Relaxed crystal structures

Nd2As4O9 (P-1), relaxed in r2SCAN:
{"group": "P-1", "cell": {"a": 6.912, "b": 7.687, "c": 9.71, "alpha": 96.11, "beta": 104.1, "gamma": 104.47}, "sites": [["Nd", "2i", 0.2199, 0.0322, 0.4055], ["Nd", "2i", 0.2488, 0.5574, 0.381], ["As", "2i", 0.1781, 0.2764, 0.0643], ["As", "2i", 0.2511, 0.421, 0.7125], ["As", "2i", 0.3079, 0.849, 0.7051], ["As", "2i", 0.3175, 0.7395, 0.0826], ["O", "2i", 0.0026, 0.2761, 0.6707], ["O", "2i", 0.1008, 0.8171, 0.994], ["O", "2i", 0.1282, 0.9561, 0.6276], ["O", "2i", 0.1384, 0.6035, 0.6425], ["O", "2i", 0.1791, 0.5158, 0.1154], ["O", "2i", 0.2221, 0.2511, 0.244], ["O", "2i", 0.3435, 0.3692, 0.5614], ["O", "2i", 0.3631, 0.8363, 0.2605], ["O", "2i", 0.409, 0.8337, 0.553]]}

CdAs2O6 (P-31m), relaxed in r2SCAN:
{"group": "P-31m", "cell": {"a": 4.851, "c": 4.904}, "sites": [["Cd", "1a", 0, 0, 0], ["As", "2d", "1/3", "2/3", 0.5], ["O", "6k", 0.3758, 0, 0.291]]}

NdSbO4 (P21/c), relaxed in r2SCAN:
{"group": "P2_1/c", "cell": {"a": 7.682, "b": 5.52, "c": 7.68, "beta": 100.32}, "sites": [["Nd", "4e", 0.1506, 0.2259, 0.3992], ["Sb", "4e", 0.3364, 0.7316, 0.1984], ["O", "4e", 0.12, 0.5233, 0.1734], ["O", "4e", 0.1727, 0.503, 0.6295], ["O", "4e", 0.3323, 0.641, 0.9449], ["O", "4e", 0.4396, 0.0889, 0.7972]]}

GaAsO4 (C2221), relaxed in r2SCAN:
{"group": "C222_1", "cell": {"a": 7.039, "b": 7.072, "c": 7.135}, "sites": [["Ga", "4a", 0.1742, 0, 0], ["As", "4b", 0, 0.3301, 0.25], ["O", "8c", 0.0198, 0.203, 0.0511], ["O", "8c", 0.1926, 0.4681, 0.2811]]}

BiAsO4 (P21/c), relaxed in r2SCAN:
{"group": "P2_1/c", "cell": {"a": 6.747, "b": 7.199, "c": 8.309, "beta": 126.66}, "sites": [["Bi", "4e", 0.1971, 0.1331, 0.2821], ["As", "4e", 0.3137, 0.6633, 0.2019], ["O", "4e", 0.1333, 0.6439, 0.6123], ["O", "4e", 0.1633, 0.5026, 0.2371], ["O", "4e", 0.3601, 0.6024, 0.0265], ["O", "4e", 0.3877, 0.2075, 0.1086]]}
